Relaxed point defects in BaGeN2 (Cmce)

Each is one defect in a periodic cell, named by the atoms that it adds and removes. Nearby atoms may have rearranged, and its site needn't be the most stable one. Unless it was free, the lattice is the bulk crystal's, which may come from another functional.

One interstitial Ge atom (Ba12Ge13N24, charge +4), relaxed in r2SCAN+rVV10:
49
Lattice="5.7886 0 -7.6875 -2.8943 -5.8853 -7.6875 -2.8943 5.8853 -7.6875" pbc="T T T"
Ba 0.217 1.885 -18.73
N -1.495 -1.53 -17.488
N 1.458 -1.568 -17.315
Ge -0.076 -0.755 -16.661
N -0.03 0.991 -16.101
Ba 2.688 1.891 -15.918
Ba 2.85 -2.069 -14.761
Ba -0.03 3.843 -14.821
N 2.809 4.636 -14.747
N -0.277 -1.352 -14.565
Ge 2.864 -5.292 -14.309
Ge -0.074 0.573 -14.259
N 1.517 -4.271 -13.535
Ge -1.438 -2.286 -13.484
N -4.312 1.246 -13.479
N 1.437 1.242 -13.493
N -1.44 1.506 -13.481
Ge 0.109 -5.047 -12.703
Ge -2.807 0.571 -12.707
Ge 2.942 0.594 -12.656
N -2.592 -1.351 -12.407
N -0.032 4.882 -12.406
N 3.004 -1.251 -12.224
Ba 2.963 3.826 -12.2
Ba 0.472 -1.99 -11.532
Ba 0.054 1.99 -11.076
N 0.101 -4.567 -10.853
Ba -2.89 -3.953 -10.922
N -2.868 0.988 -10.865
N 2.96 1.158 -10.843
Ge 0.008 5.337 -10.578
Ge 3.024 -0.672 -10.394
Ge -2.807 -0.751 -10.293
N -1.538 4.606 -9.867
N 4.348 -1.678 -9.638
N -1.38 -1.53 -9.489
N 1.554 -1.279 -9.417
Ge 0.009 -0.55 -8.709
N -2.958 -4.727 -8.436
N -0.113 1.313 -8.433
Ba 2.908 1.924 -8.366
Ba -0.036 -3.897 -8.216
Ba -0.45 3.897 -7.762
N 0.063 -1.006 -6.879
Ge -0.098 0.836 -6.583
N 1.455 1.757 -5.808
N -1.498 1.613 -5.741
Ba 0.032 -2.046 -4.458
Ge -0.115 -0.672 -1.201

One interstitial Ge atom (Ba12Ge13N24, charge +2), loosely relaxed in r2SCAN+rVV10:
49
Lattice="5.7886 0 -7.6875 -2.8943 -5.8853 -7.6875 -2.8943 5.8853 -7.6875" pbc="T T T"
Ba 0.048 2.011 -18.658
N -1.378 -1.42 -17.457
N 1.482 -1.612 -17.294
Ge 0.082 -0.662 -16.563
N 0.007 1.179 -16.128
Ba -2.86 -0.733 -15.289
Ba 0.133 3.844 -14.901
Ba 2.847 -2.101 -14.818
N 0.04 -1.204 -14.711
N 2.909 4.627 -14.693
Ge 0.076 0.639 -14.292
Ge 2.903 -5.294 -14.248
N 1.401 -4.367 -13.655
N -1.432 1.347 -13.459
N 1.523 1.511 -13.529
N -4.352 1.306 -13.31
Ge 0.048 -5.154 -12.702
Ge -2.845 0.564 -12.572
Ge 2.893 0.686 -12.621
N 0.012 4.755 -12.408
N -2.839 -1.426 -12.253
N 2.942 -1.161 -12.293
Ba 0.091 -1.994 -12.091
Ba 2.894 3.865 -12.094
Ba 0.009 2.03 -11.016
N 0.102 -4.648 -10.865
N -2.791 0.998 -10.759
N 2.864 1.217 -10.789
Ba -2.897 -4.018 -10.718
Ge 0.038 5.247 -10.587
Ge 2.933 -0.642 -10.434
Ge -2.844 -0.817 -10.345
N -1.426 4.408 -9.783
N 1.495 -1.493 -9.661
N 4.386 -1.473 -9.675
N -1.386 -1.621 -9.613
Ge 0.034 -0.691 -8.881
Ge -2.854 5.173 -8.848
N -0.025 1.113 -8.437
N -2.61 -4.781 -8.35
Ba 0.094 -3.593 -8.346
Ba -2.677 2.06 -8.213
Ba 2.639 2.126 -8.234
N 0.056 -1.269 -7
Ge 0.009 0.52 -6.626
Ge 0.02 2.974 -5.888
N -1.307 1.456 -5.634
N 1.316 1.469 -5.631
Ba 0.005 -2.057 -4.435

One interstitial Ge atom (Ba12Ge13N24, charge +3, atomic moments summing to 0.7 μB), loosely relaxed in r2SCAN+rVV10:
49
Lattice="5.7886 0 -7.6875 -2.8943 -5.8853 -7.6875 -2.8943 5.8853 -7.6875" pbc="T T T"
Ba 0.18 1.887 -18.716
N -1.529 -1.537 -17.338
N 1.446 -1.527 -17.332
Ge -0.068 -0.763 -16.553
N -0.042 1.02 -16.067
Ba 2.6 1.822 -15.963
Ba 2.852 -2.088 -14.786
Ba -0.043 3.843 -14.812
N 2.703 4.667 -14.757
N -0.032 -1.317 -14.506
Ge 2.846 -5.278 -14.31
Ge -0.024 0.605 -14.215
Ge -1.507 -2.253 -13.712
N 1.526 -4.261 -13.506
N -4.306 1.215 -13.488
N -1.43 1.498 -13.464
N 1.452 1.357 -13.446
Ge 0.124 -5.071 -12.687
Ge -2.798 0.541 -12.713
Ge 2.957 0.622 -12.667
N -2.511 -1.348 -12.369
N 0.079 4.847 -12.356
N 2.989 -1.229 -12.255
Ba 2.937 3.839 -12.175
Ba 0.424 -2.006 -11.625
Ba 0.053 2.011 -11.054
Ba -2.848 -3.949 -10.937
N -2.855 0.994 -10.872
N 0.16 -4.57 -10.84
N 2.984 1.158 -10.843
Ge 0.038 5.342 -10.529
Ge 2.989 -0.684 -10.416
Ge -2.791 -0.771 -10.339
N -1.605 4.738 -9.951
N 4.323 -1.682 -9.652
N -1.388 -1.557 -9.484
N 1.536 -1.313 -9.453
Ge 0.01 -0.588 -8.718
N -2.985 -4.693 -8.434
N -0.085 1.268 -8.435
Ba 2.901 1.94 -8.371
Ba -0.016 -3.918 -8.224
Ba -0.711 3.773 -7.781
N 0.092 -1.027 -6.875
Ge -0.028 0.823 -6.571
N -1.472 1.602 -5.777
N 1.498 1.734 -5.759
Ba 0.027 -2.077 -4.456
Ge -0.166 -0.631 -1.223

N in place of one Ba atom (Ba11Ge12N25, charge +1), loosely relaxed in r2SCAN+rVV10:
48
Lattice="5.7886 0 -7.6875 -2.8943 -5.8853 -7.6875 -2.8943 5.8853 -7.6875" pbc="T T T"
Ba -0.011 1.997 -18.625
N 1.371 -1.436 -17.38
N -1.453 -1.432 -17.304
Ge -0.01 -0.606 -16.492
N 0.024 1.244 -16.069
Ba 0.353 -3.606 -15.753
Ba -2.884 -2.017 -14.855
Ba 0.006 3.82 -14.785
N 2.847 4.614 -14.692
N -0.16 -1.131 -14.638
Ge 2.892 -5.264 -14.268
N 2.442 -2.014 -14.299
Ge -0.094 0.686 -14.251
N 3.065 -1.54 -13.484
N 1.484 -4.513 -13.357
N -4.352 1.349 -13.394
N 1.398 1.434 -13.38
N -1.468 1.548 -13.402
Ge 2.937 0.892 -12.687
Ge -0.02 -5.25 -12.626
Ge -2.874 0.609 -12.614
N -2.848 -1.235 -12.214
N -0.058 4.672 -12.236
Ba -0.121 -2.032 -12.116
Ba 2.889 4.077 -12.058
Ba -2.859 -3.851 -10.975
Ba 0.008 2.029 -10.922
N -0.062 -4.695 -10.78
N 2.973 1.136 -10.847
N -2.869 1.173 -10.782
Ge -2.883 -0.679 -10.351
Ge -0.035 5.231 -10.383
Ge 2.921 -0.524 -10.109
N 4.359 -1.52 -9.759
N 1.433 -1.431 -9.764
N -1.396 -1.517 -9.662
N -1.453 4.305 -9.631
Ge -0.033 -0.645 -8.828
Ge -2.863 5.151 -8.827
N -2.926 -4.791 -8.44
N -0.015 1.199 -8.422
Ba -2.873 1.904 -8.244
Ba -0.274 -3.741 -8.15
N 0.252 -1.168 -7.007
Ge 0.148 0.663 -6.61
N 1.499 1.566 -5.769
N -1.338 1.421 -5.745
Ba 0.088 -2.076 -4.463

N in place of one Ba atom (Ba11Ge12N25, charge -1), loosely relaxed in r2SCAN+rVV10:
48
Lattice="5.7886 0 -7.6875 -2.8943 -5.8853 -7.6875 -2.8943 5.8853 -7.6875" pbc="T T T"
Ba 0 2.019 -18.62
N -1.446 -1.405 -17.305
N 1.385 -1.404 -17.342
Ge -0.018 -0.576 -16.467
N 0.03 1.279 -16.051
Ba 0.323 -3.632 -15.785
Ba -2.881 -2.027 -14.832
N 3.007 -1.836 -14.785
Ba 0.008 3.872 -14.849
N 2.846 4.609 -14.677
N -0.193 -1.105 -14.634
Ge 2.883 -5.285 -14.25
Ge -0.047 0.715 -14.205
N 2.781 -2.096 -13.717
N 1.462 -4.547 -13.355
N -4.354 1.338 -13.395
N -1.481 1.566 -13.406
N 1.428 1.439 -13.328
Ge -0.053 -5.246 -12.619
Ge -2.869 0.619 -12.604
Ge 2.89 0.585 -12.539
N -2.847 -1.228 -12.214
N -0.1 4.676 -12.226
Ba -0.009 -2.008 -12.12
Ba 2.876 3.871 -12.054
Ba -2.884 -3.825 -10.967
Ba 0.011 2.049 -10.901
N -0.066 -4.68 -10.769
N -2.89 1.195 -10.768
N 2.924 1.379 -10.681
Ge -2.875 -0.662 -10.353
Ge -0.036 5.244 -10.377
Ge 2.919 -0.453 -10.319
N 4.357 -1.46 -9.78
N -1.329 -1.455 -9.743
N 1.475 -1.385 -9.715
N -1.442 4.324 -9.6
Ge 0.014 -0.617 -8.815
Ge -2.89 5.152 -8.825
N -2.905 -4.786 -8.414
N -0.08 1.221 -8.373
Ba -0.283 -3.719 -8.149
Ba -2.877 1.892 -8.12
N 0.231 -1.162 -6.988
Ge 0.048 0.667 -6.549
N 1.467 1.563 -5.764
N -1.417 1.379 -5.653
Ba 0.059 -2.051 -4.447

N in place of one Ba atom (Ba11Ge12N25, charge -3), loosely relaxed in r2SCAN+rVV10:
48
Lattice="5.7886 0 -7.6875 -2.8943 -5.8853 -7.6875 -2.8943 5.8853 -7.6875" pbc="T T T"
Ba 0.007 1.953 -18.578
N -1.427 -1.499 -17.347
N 1.284 -1.807 -17.237
Ge -0.007 -0.745 -16.442
N 0.165 1.105 -16.07
Ba -2.903 -2.023 -14.784
Ba 0.042 3.761 -14.722
N -0.262 -1.188 -14.604
N 2.862 4.588 -14.577
Ge 2.799 -5.298 -14.227
Ge -0.102 0.637 -14.234
N -1.586 1.558 -13.596
N -4.449 1.407 -13.435
N 1.373 -4.576 -13.338
N 1.342 1.365 -13.309
Ge -2.958 0.663 -12.689
Ge 2.856 0.547 -12.608
Ge -0.112 -5.27 -12.519
Ba 0.287 -2.101 -12.266
N 2.939 -1.274 -12.171
N -2.91 -1.177 -12.231
N -0.133 4.664 -12.152
Ba 2.886 3.809 -12.017
Ba -3.017 -3.787 -10.896
N -2.948 1.263 -10.867
Ba -0.045 2.015 -10.919
N -0.071 -4.697 -10.661
N 2.931 1.116 -10.749
Ge -2.453 -0.556 -10.478
N -0.648 -0.669 -10.326
Ge 3.015 -0.73 -10.337
Ge -0.033 5.219 -10.298
N 4.461 -1.674 -9.667
N -1.398 4.297 -9.488
N 1.745 -1.495 -9.269
N -3.128 -1.552 -9.102
Ge 0.303 -0.461 -8.792
Ge -2.892 5.061 -8.748
N -3.028 -4.871 -8.403
N 0.172 1.356 -8.272
Ba -2.913 1.775 -8.195
Ba -0.614 -3.444 -8.135
Ba 3.035 2.047 -8.126
N 0.056 -1.087 -6.986
Ge -0.014 0.722 -6.484
N -1.531 1.468 -5.73
N 1.362 1.528 -5.555
Ba -0.081 -2.05 -4.437

N in place of one Ba atom (Ba11Ge12N25, charge -2, atomic moments summing to 0.7 μB), loosely relaxed in r2SCAN+rVV10:
48
Lattice="5.7886 0 -7.6875 -2.8943 -5.8853 -7.6875 -2.8943 5.8853 -7.6875" pbc="T T T"
Ba -0.01 1.976 -18.594
N -1.388 -1.492 -17.395
N 1.326 -1.882 -17.017
Ge -0.055 -0.702 -16.431
N 0.164 1.131 -16.068
Ba -2.901 -2.033 -14.762
Ba 0.036 3.777 -14.714
N -0.273 -1.183 -14.619
N 2.869 4.613 -14.567
Ge 2.808 -5.268 -14.22
Ge -0.091 0.644 -14.225
N -1.592 1.524 -13.592
N -4.456 1.46 -13.424
N 1.369 -4.567 -13.344
N 1.351 1.372 -13.316
Ge -2.991 0.677 -12.694
Ge 2.862 0.551 -12.613
Ge -0.109 -5.276 -12.531
Ba 0.318 -2.114 -12.294
N 2.944 -1.265 -12.169
N -3.014 -1.155 -12.172
N -0.14 4.656 -12.156
Ba 2.884 3.796 -12.035
Ba -2.951 -3.851 -10.918
N -2.938 1.297 -10.857
Ba -0.038 2.02 -10.932
N 2.946 1.134 -10.76
N -0.079 -4.711 -10.678
Ge -2.464 -0.494 -10.475
N -0.69 -0.757 -10.331
Ge 3.032 -0.711 -10.34
Ge -0.03 5.209 -10.311
N 4.484 -1.639 -9.662
N -1.367 4.305 -9.444
N 1.75 -1.459 -9.276
N -3.148 -1.648 -9.171
Ge 0.268 -0.49 -8.805
Ge -2.869 5.098 -8.738
N -3 -4.838 -8.392
N 0.115 1.33 -8.297
Ba -0.504 -3.52 -8.152
Ba -2.894 1.878 -8.172
Ba 2.981 1.973 -8.116
N 0.02 -1.11 -7.007
Ge -0.042 0.7 -6.503
N -1.525 1.478 -5.721
N 1.367 1.498 -5.609
Ba -0.077 -2.038 -4.454

N in place of one Ge atom (Ba12Ge11N25, charge +1), loosely relaxed in r2SCAN+rVV10:
48
Lattice="5.7886 0 -7.6875 -2.8943 -5.8853 -7.6875 -2.8943 5.8853 -7.6875" pbc="T T T"
Ba -0.031 2.026 -18.725
N -1.451 -1.504 -17.324
N 1.447 -1.506 -17.27
Ge -0.016 -0.675 -16.496
N -0.03 1.181 -16.096
Ba -2.889 -2.029 -14.851
Ba 2.898 -2.022 -14.779
Ba -0.067 3.843 -14.837
N -0.051 -1.218 -14.649
N 2.916 5.159 -14.45
N 2.883 -5.146 -14.289
Ge -0.075 0.633 -14.251
N -4.599 1.35 -13.659
N 1.695 -4.581 -13.616
N -1.599 1.442 -13.502
N 1.411 1.429 -13.448
Ge 0.128 -5.332 -12.744
Ge -3.075 0.575 -12.748
Ge 2.905 0.648 -12.64
N -2.954 -1.252 -12.267
N 2.957 -1.206 -12.21
N -0.038 4.619 -12.245
Ba -0.031 -2.024 -12.073
Ba 2.885 3.894 -12.073
Ba -2.881 -3.909 -10.966
Ba 0.008 1.985 -10.996
N 0.133 -4.692 -10.925
N -3.061 1.184 -10.909
N 2.919 1.195 -10.797
Ge -2.938 -0.669 -10.443
Ge 2.907 -0.655 -10.37
Ge 0.018 5.243 -10.429
N -1.456 -1.448 -9.655
N 1.433 -1.483 -9.622
N 4.343 -1.418 -9.453
N -1.473 4.579 -9.538
Ge -0.011 -0.654 -8.813
Ge -2.914 5.327 -8.659
N -0.034 1.199 -8.407
Ba -0.041 -3.891 -8.276
Ba -2.946 1.981 -8.296
Ba 2.918 2.026 -8.226
N -2.928 -4.627 -8.085
N 0.015 -1.2 -6.964
Ge 0.029 0.657 -6.562
N 1.547 1.436 -5.782
N -1.42 1.497 -5.74
Ba -0.003 -2.017 -4.339

N in place of one Ge atom (Ba12Ge11N25, charge -1), loosely relaxed in r2SCAN+rVV10:
48
Lattice="5.7886 0 -7.6875 -2.8943 -5.8853 -7.6875 -2.8943 5.8853 -7.6875" pbc="T T T"
N -0.005 0.801 -20.817
Ba -0.013 2.159 -18.433
N -1.46 -1.508 -17.325
N 1.449 -1.475 -17.265
Ge -0.034 -0.685 -16.505
N -0.097 1.165 -16.077
Ba -2.95 -2.053 -14.902
Ba 2.892 -2.125 -14.858
Ba 0.011 3.835 -14.875
N 2.92 4.332 -14.763
N -0.04 -1.223 -14.657
Ge -0.115 0.627 -14.254
N -1.645 1.472 -13.553
N 1.759 -4.44 -13.438
N 1.35 1.424 -13.443
N -4.662 1.461 -13.421
Ge 0.118 -5.258 -12.691
Ge -3.03 0.646 -12.662
Ge 2.866 0.638 -12.694
N -2.943 -1.184 -12.27
N 2.883 -1.208 -12.275
Ba 2.897 3.934 -12.259
N 0.024 4.689 -12.281
Ba -0.029 -2.003 -12.094
Ba -2.918 -3.87 -11.057
Ba 0.042 2.05 -10.984
N 0.133 -4.65 -10.886
N 2.836 1.213 -10.867
N -2.996 1.221 -10.848
Ge -2.933 -0.644 -10.415
Ge 2.896 -0.625 -10.428
Ge 0.012 5.257 -10.428
N -1.448 -1.457 -9.676
N 1.424 -1.483 -9.669
N 4.326 -1.381 -9.572
N -1.472 4.556 -9.641
Ge -0.002 -0.669 -8.838
N -2.909 -4.579 -8.613
Ge -2.909 5.345 -8.609
N 0.022 1.182 -8.437
Ba -0.203 -3.922 -8.284
Ba 3.061 1.981 -8.329
Ba -2.902 1.986 -8.213
N 0.012 -1.223 -6.994
Ge 0.067 0.628 -6.602
N 1.617 1.439 -5.899
N -1.408 1.404 -5.779
Ba -0.002 -1.945 -4.302

N in place of one Ge atom (Ba12Ge11N25, charge -3), loosely relaxed in r2SCAN+rVV10:
48
Lattice="5.7886 0 -7.6875 -2.8943 -5.8853 -7.6875 -2.8943 5.8853 -7.6875" pbc="T T T"
Ba 0.077 -0.819 -20.537
Ba 0.16 2.042 -18.627
Ge -2.895 -0.431 -18.148
N 1.23 -1.378 -17.597
N -1.749 -1.32 -17.014
Ge -0.064 -0.656 -16.502
N -0.014 1.184 -16.066
N 2.301 -4.921 -15.847
Ba 0.064 3.871 -14.854
N 0.126 -1.213 -14.657
Ba 2.955 -2.446 -14.616
Ba -2.766 -2.139 -14.632
Ge 0.08 0.629 -14.232
N 1.451 -4.508 -13.639
N 1.485 1.442 -13.376
N -1.306 1.52 -13.418
N -4.223 1.504 -13.308
Ge 0.009 -5.128 -12.681
Ge 2.895 0.596 -12.569
Ge -2.757 0.748 -12.575
N 0.08 4.778 -12.262
N 2.848 -1.27 -12.199
N -2.722 -1.147 -12.207
Ba -0.013 -2.004 -11.986
Ba 0.222 2.162 -11.037
N 0.364 -4.503 -10.917
Ba -3.104 -3.914 -10.881
N 2.843 1.088 -10.729
N -2.626 1.178 -10.697
Ge -2.885 -0.682 -10.377
Ge 2.887 -0.754 -10.333
N 1.383 -1.564 -9.599
N 4.317 -1.645 -9.584
N -1.576 -1.598 -9.406
Ge -0.04 -0.752 -8.756
Ge -2.92 5.14 -8.74
N 0.01 1.103 -8.376
Ba 2.779 2.094 -8.265
Ba 0.021 -4.037 -8.131
Ba -2.849 1.703 -8.077
N -2.325 4.052 -7.425
N 4.317 0.446 -7.085
N 0.099 -1.281 -6.919
Ge 0.046 0.566 -6.516
N 1.378 1.521 -5.663
N -1.386 1.29 -5.639
Ba 0.066 -1.982 -4.35
N 1.11 -0.385 -2.441

N in place of one Ge atom (Ba12Ge11N25, charge -5), loosely relaxed in r2SCAN+rVV10:
48
Lattice="5.7886 0 -7.6875 -2.8943 -5.8853 -7.6875 -2.8943 5.8853 -7.6875" pbc="T T T"
Ba -0.056 -0.658 -20.331
Ba -0.002 2.152 -18.636
N -1.377 -1.553 -17.352
N 1.574 -1.429 -17.282
Ge 0.051 -0.707 -16.555
N 0.021 1.144 -16.156
Ba -2.918 -2.106 -14.828
Ba 0.115 3.91 -14.79
N 3.088 4.192 -14.786
Ba 2.956 -2.406 -14.719
N 0 -1.226 -14.691
Ge -0.009 0.618 -14.312
N -1.423 1.515 -13.573
N 1.292 -4.167 -13.491
N 1.391 1.397 -13.432
N -4.306 1.622 -13.188
Ge 2.849 0.617 -12.659
Ge -2.82 0.779 -12.618
N -2.783 -1.111 -12.265
N 2.878 -1.229 -12.233
Ba -0.018 -2.112 -12.134
N -0.184 4.615 -12.149
Ba -3.23 -3.739 -11.044
Ba 0.198 2.099 -11.023
N 0.234 -4.749 -10.828
N 2.862 1.15 -10.814
N -2.586 1.204 -10.738
Ge 2.961 -0.675 -10.379
Ge -2.746 -0.64 -10.399
Ge 0.027 5.207 -10.373
N -1.358 -1.562 -9.589
N 1.508 -1.545 -9.61
N 4.433 -1.436 -9.599
N -1.359 4.47 -9.454
Ge 0.08 -0.725 -8.789
N -2.79 -4.634 -8.68
Ge -2.831 5.308 -8.585
N 0.116 1.129 -8.396
Ba -0.13 -3.964 -8.233
Ba -2.889 1.915 -8.184
Ba 2.97 2.018 -8.223
N 0.094 -1.257 -6.943
N 3.847 0.376 -6.515
Ge 0.015 0.584 -6.546
N -1.52 1.308 -5.875
N 1.236 1.517 -5.523
Ge 2.762 0.61 -4.997
Ba 0.056 -1.991 -4.286

N in place of one Ge atom (Ba12Ge11N25, charge -7), loosely relaxed in r2SCAN+rVV10:
48
Lattice="5.7886 0 -7.6875 -2.8943 -5.8853 -7.6875 -2.8943 5.8853 -7.6875" pbc="T T T"
N 0.028 0.843 -20.546
Ba -0.029 2.05 -18.346
N 1.429 -1.443 -17.492
N -1.484 -1.532 -17.333
Ge 0.021 -0.865 -16.408
N -0.1 0.964 -15.867
Ba 2.899 -2.297 -14.901
Ba -2.873 -2.136 -14.893
N 0.17 -1.849 -14.894
Ba -0.069 3.76 -14.887
N 2.906 4.325 -14.903
Ge -0.072 0.659 -13.878
N -1.601 1.816 -13.397
N 1.418 1.845 -13.447
N 1.729 -4.333 -13.297
N -4.586 1.574 -13.304
Ge 0.126 -5.1 -12.653
Ge 2.891 0.953 -12.721
Ge -2.982 0.841 -12.637
N 2.923 -0.939 -12.49
N -2.876 -1.033 -12.393
N 0.02 4.793 -12.371
Ba 0.039 -1.967 -12.257
Ba 2.862 4.159 -12.345
Ba -2.88 -3.743 -11.087
Ba 0.019 2.016 -10.895
N 0.073 -4.711 -10.766
N 2.884 1.298 -10.839
N -2.903 1.237 -10.749
Ge 2.916 -0.58 -10.595
Ge -2.886 -0.618 -10.498
Ge -0.009 5.197 -10.482
N -1.454 -1.495 -9.765
N 1.443 -1.385 -9.833
N 4.294 -1.447 -9.724
N -1.461 4.351 -9.738
N -2.9 -4.697 -8.763
Ge -0.006 -0.829 -8.778
Ge -2.904 5.244 -8.78
N 0.005 1.001 -8.255
Ba 3.041 1.693 -8.182
Ba -2.907 1.973 -8.156
Ba -0.186 -4.203 -8.128
N 0.02 -1.832 -7.264
Ge 0.044 0.636 -6.268
N 1.649 1.718 -5.805
N -1.459 1.849 -5.814
Ba -0.046 -1.938 -4.532

N in place of one Ge atom (Ba12Ge11N25, charge +2, atomic moments summing to 0.7 μB), loosely relaxed in r2SCAN+rVV10:
48
Lattice="5.7886 0 -7.6875 -2.8943 -5.8853 -7.6875 -2.8943 5.8853 -7.6875" pbc="T T T"
Ba -0.026 2.08 -18.613
N -1.449 -1.51 -17.31
N 1.441 -1.51 -17.265
Ge -0.015 -0.67 -16.491
N -0.039 1.188 -16.09
Ba -2.904 -2.03 -14.851
Ba 2.886 -1.999 -14.79
Ba -0.062 3.849 -14.83
N -0.049 -1.211 -14.647
N 2.903 5.12 -14.47
N 2.884 -5.197 -14.318
Ge -0.074 0.636 -14.25
N -4.642 1.31 -13.654
N 1.733 -4.599 -13.624
N -1.623 1.435 -13.521
N 1.411 1.439 -13.451
Ge 0.102 -5.335 -12.718
Ge -3.048 0.553 -12.723
Ge 2.906 0.65 -12.644
N -2.95 -1.266 -12.259
N 2.953 -1.202 -12.213
N -0.026 4.624 -12.233
Ba -0.028 -2.002 -12.07
Ba 2.883 3.878 -12.058
Ba -2.893 -3.904 -10.981
Ba -0.005 1.986 -10.998
N 0.159 -4.686 -10.922
N -3.092 1.183 -10.914
N 2.92 1.204 -10.802
Ge -2.946 -0.675 -10.433
Ge 2.9 -0.643 -10.377
Ge 0.033 5.242 -10.414
N -1.458 -1.439 -9.652
N 1.436 -1.478 -9.618
N 4.338 -1.422 -9.471
N -1.466 4.58 -9.543
Ge -0.01 -0.645 -8.816
Ge -2.917 5.299 -8.683
N -0.025 1.208 -8.411
Ba 0.02 -3.845 -8.32
Ba -2.932 1.959 -8.277
Ba 2.862 2.061 -8.287
N -2.928 -4.652 -8.045
N 0.014 -1.2 -6.97
Ge 0.033 0.653 -6.572
N 1.568 1.439 -5.806
N -1.408 1.492 -5.737
Ba 0.016 -1.998 -4.35

N in place of one Ge atom (Ba12Ge11N25, charge -2, atomic moments summing to 0.6 μB), loosely relaxed in r2SCAN+rVV10:
48
Lattice="5.7886 0 -7.6875 -2.8943 -5.8853 -7.6875 -2.8943 5.8853 -7.6875" pbc="T T T"
N -0.01 0.807 -20.759
Ba -0.019 2.151 -18.483
N -1.467 -1.496 -17.316
N 1.457 -1.477 -17.243
Ge -0.033 -0.683 -16.499
N -0.105 1.168 -16.074
Ba -2.962 -2.053 -14.899
Ba 0.024 3.836 -14.883
Ba 2.895 -2.177 -14.824
N 2.925 4.278 -14.809
N -0.045 -1.215 -14.649
Ge -0.121 0.637 -14.246
N -1.625 1.489 -13.513
N 1.724 -4.399 -13.439
N 1.346 1.436 -13.439
N -4.627 1.479 -13.425
Ge 0.149 -5.22 -12.697
Ge -3.055 0.676 -12.657
Ge 2.862 0.657 -12.69
N -2.943 -1.17 -12.27
N 2.87 -1.187 -12.278
Ba 2.901 3.985 -12.288
N 0.035 4.711 -12.295
Ba -0.01 -2.011 -12.095
Ba -2.906 -3.86 -11.081
Ba 0.032 2.068 -10.982
N 0.095 -4.657 -10.863
N 2.834 1.222 -10.862
N -2.968 1.205 -10.819
Ge -2.923 -0.652 -10.413
Ge 2.896 -0.62 -10.428
Ge -0.001 5.256 -10.438
N -1.448 -1.488 -9.665
N 1.426 -1.467 -9.662
N -1.472 4.508 -9.664
N 4.325 -1.394 -9.592
Ge -0.011 -0.677 -8.834
N -2.905 -4.607 -8.679
Ge -2.901 5.326 -8.632
N 0.013 1.177 -8.439
Ba -0.221 -3.942 -8.254
Ba 3.101 1.968 -8.307
Ba -2.911 1.957 -8.211
N 0.012 -1.222 -6.989
Ge 0.071 0.631 -6.602
N 1.607 1.45 -5.892
N -1.409 1.4 -5.782
Ba -0.013 -1.964 -4.319

N in place of one Ge atom (Ba12Ge11N25, charge -4, atomic moments summing to 0.7 μB), loosely relaxed in r2SCAN+rVV10:
48
Lattice="5.7886 0 -7.6875 -2.8943 -5.8853 -7.6875 -2.8943 5.8853 -7.6875" pbc="T T T"
Ba 0.019 -0.919 -20.155
Ba 0.003 2.152 -18.669
N -1.351 -1.635 -17.331
N 1.561 -1.426 -17.308
Ge 0.05 -0.709 -16.554
N -0.009 1.144 -16.167
Ba 2.99 -2.251 -14.787
Ba -2.912 -2.116 -14.815
Ba 0.108 3.86 -14.831
N 2.962 4.245 -14.776
N -0.005 -1.225 -14.698
Ge -0.029 0.621 -14.32
N 1.063 -5.211 -13.893
N 1.378 -3.926 -13.599
N -1.452 1.505 -13.581
N 1.386 1.412 -13.467
N -4.372 1.548 -13.212
Ge 2.849 0.644 -12.689
Ge -2.855 0.758 -12.641
N 2.894 -1.2 -12.254
N -2.785 -1.127 -12.263
Ba 0.009 -2.076 -12.121
N -0.209 4.497 -12.136
Ba -3.218 -3.721 -11.054
Ba 0.162 2.02 -11.028
N 0.327 -4.825 -10.874
N 2.86 1.181 -10.851
N -2.616 1.206 -10.758
Ge -2.746 -0.636 -10.404
Ge 2.962 -0.647 -10.41
Ge 0.077 5.126 -10.341
N -1.35 -1.552 -9.603
N 1.521 -1.528 -9.626
N 4.42 -1.408 -9.608
N -1.339 4.514 -9.4
Ge 0.092 -0.728 -8.795
N -2.831 -4.605 -8.697
Ge -2.855 5.341 -8.588
N 0.126 1.126 -8.389
Ba 2.991 2.019 -8.282
Ba -0.173 -3.994 -8.233
Ba -2.881 1.945 -8.214
N 0.111 -1.257 -6.944
Ge 0.001 0.582 -6.552
N -1.517 1.355 -5.893
N 1.263 1.448 -5.504
Ge 2.675 0.455 -4.887
Ba 0.029 -2.029 -4.29

N in place of one Ge atom (Ba12Ge11N25, charge -6, atomic moments summing to 0.7 μB), loosely relaxed in r2SCAN+rVV10:
48
Lattice="5.7886 0 -7.6875 -2.8943 -5.8853 -7.6875 -2.8943 5.8853 -7.6875" pbc="T T T"
N 0.024 0.889 -20.646
Ba -0.024 2.066 -18.287
N 1.423 -1.445 -17.488
N -1.477 -1.546 -17.338
Ge 0.012 -0.85 -16.415
N -0.11 0.973 -15.856
Ba 2.9 -2.229 -14.947
Ba -2.864 -2.148 -14.894
N 0.171 -1.804 -14.883
Ba -0.084 3.763 -14.859
N 2.933 4.355 -14.875
Ge -0.087 0.642 -13.861
N 1.423 1.823 -13.46
N -1.646 1.807 -13.424
N 1.757 -4.315 -13.319
N -4.62 1.602 -13.321
Ge 2.887 0.907 -12.734
Ge 0.136 -5.12 -12.645
Ge -2.994 0.828 -12.637
N 2.924 -0.986 -12.458
N -2.902 -1.037 -12.396
N 0.042 4.786 -12.364
Ba 0.049 -1.96 -12.27
Ba 2.864 4.088 -12.328
Ba -2.878 -3.764 -11.083
N 2.869 1.275 -10.853
Ba 0.018 1.994 -10.885
N 0.116 -4.701 -10.778
N -2.951 1.247 -10.767
Ge 2.91 -0.594 -10.568
Ge -2.901 -0.616 -10.501
Ge 0.004 5.199 -10.473
N -1.447 -1.468 -9.791
N 1.454 -1.439 -9.798
N 4.291 -1.454 -9.687
N -1.463 4.377 -9.741
Ge -0.003 -0.828 -8.783
Ge -2.902 5.258 -8.764
N -2.904 -4.678 -8.743
N 0.032 0.992 -8.238
Ba 3.059 1.734 -8.217
Ba -2.899 1.993 -8.162
Ba -0.203 -4.183 -8.149
N -0.021 -1.807 -7.251
Ge 0.072 0.611 -6.249
N 1.699 1.709 -5.822
N -1.458 1.812 -5.818
Ba -0.053 -1.935 -4.532
